Relaxed structures: P63/mmc NiAs(10-10) on Pnma Ni2Si(001)

1 cell of NiAs(10-10) on 1 of Ni2Si(001), with [1-210] along [010]; the film is strained by +2.9% and −1.7% in the plane and −0.5% along its normal. The learned potential PET-MAD placed the film on the substrate, for up to three pairs of terminations. DFT then relaxed up to 6 Å on each side of the interface, with the rest of the substrate held and the rest of the film rigid, and the same atoms of each slab alone.

The slab of Pnma Ni2Si(001) alone (16 Ni and 8 Si atoms), relaxed in r2SCAN+rVV10:
24
Lattice="3.698 0 0 0 4.9128 0 0 0 25.92" pbc="T T F"
Ni 0.925 1.605 6.558
Si 0.925 3.96 6.767
Ni 2.772 0.251 7.496
Ni 2.773 2.745 7.86
Si 0.926 1.534 8.726
Ni 0.924 4.099 9.066
Ni 2.775 0.856 9.898
Si 2.775 3.449 10.229
Ni 0.925 2.253 10.951
Ni 0.925 4.702 11.513
Si 2.774 1.026 12.16
Ni 2.774 3.296 12.54
Ni 0.925 1.616 13.377
Si 0.925 3.886 13.757
Ni 2.774 0.204 14.395
Ni 2.774 2.662 15.008
Si 0.924 1.45 15.679
Ni 0.924 4.071 16.046
Ni 2.773 0.824 16.85
Si 2.774 3.406 17.221
Ni 0.925 2.146 18.068
Ni 0.924 4.638 18.466
Si 2.773 0.938 19.152
Ni 2.774 3.264 19.389

The slab of Pnma Ni2Si(001) alone (16 Ni and 8 Si atoms), relaxed in r2SCAN+rVV10:
24
Lattice="3.698 0 0 0 4.9128 0 0 0 26.88" pbc="T T F"
Ni 0.923 4.707 6.922
Si 2.772 0.964 7.405
Ni 2.771 3.278 7.785
Ni 0.923 1.688 8.579
Si 0.924 3.917 9.005
Ni 2.771 0.258 9.694
Ni 2.772 2.707 10.246
Si 0.924 1.476 10.884
Ni 0.923 4.104 11.278
Ni 2.774 0.84 12.111
Si 2.774 3.483 12.491
Ni 0.925 2.246 13.137
Ni 0.925 4.702 13.745
Si 2.774 1.026 14.392
Ni 2.774 3.298 14.765
Ni 0.925 1.617 15.61
Si 0.925 3.882 16.013
Ni 2.774 0.224 16.639
Ni 2.774 2.693 17.212
Si 0.925 1.427 17.889
Ni 0.925 4.111 18.303
Ni 2.774 0.787 19.108
Si 2.774 3.413 19.519
Ni 0.925 2.222 19.963

The slab of Pnma Ni2Si(001) alone (16 Ni and 8 Si atoms), relaxed in r2SCAN+rVV10:
24
Lattice="3.698 0 0 0 4.9128 0 0 0 25.92" pbc="T T F"
Ni 2.774 0.114 6.512
Ni 2.772 2.608 6.971
Si 0.924 1.34 7.286
Ni 0.924 4.005 7.831
Ni 2.773 0.775 8.765
Si 2.775 3.423 9.077
Ni 0.925 2.183 9.728
Ni 0.923 4.636 10.316
Si 2.774 0.968 10.994
Ni 2.773 3.257 11.358
Ni 0.925 1.616 12.188
Si 0.925 3.886 12.568
Ni 2.774 0.21 13.215
Ni 2.774 2.667 13.822
Si 0.925 1.425 14.478
Ni 0.925 4.072 14.835
Ni 2.774 0.85 15.715
Si 2.774 3.48 16.075
Ni 0.925 2.245 16.706
Ni 0.925 4.683 17.277
Si 2.774 0.929 18.042
Ni 2.774 3.22 18.367
Ni 0.925 1.586 19.133
Si 0.925 4.012 19.465
